Relaxed structures from a DFT study of the gas-phase addition RuOF4 + NH3 → Ru(NH2)(OH)F4

They can include metastable forms and fragments. Learned potentials proposed many of the starting structures.

A free molecule (4 F, 3 H, 1 N, 1 O and 1 Ru atoms, triplet), relaxed in ωB97X-D3(BJ):
10
pbc="F F F"
Ru 0.085 0.572 0.039
F 1.651 0.719 1.059
F 0.188 2.355 -0.342
F 1.085 0.072 -1.448
F -0.965 0.769 1.539
N 0.161 -1.386 0.563
H 0.757 -2.06 0.082
H -0.254 -1.733 1.428
O -1.455 0.35 -0.986
H -1.252 0.342 -1.935

The reactants' complex (4 F, 3 H, 1 N, 1 O and 1 Ru atoms, singlet), relaxed in ωB97X-D3(BJ):
10
pbc="F F F"
Ru -0.347 -0.77 0.098
F -1.055 0.21 -1.327
F -1.762 0.012 1.054
F -1.433 -2.209 -0.213
F 0.811 -1.438 -1.221
O 0.584 -1.103 1.362
N 0.696 1.094 0.09
H 1.402 1.219 0.809
H 1.123 1.171 -0.831
H -0.018 1.814 0.179
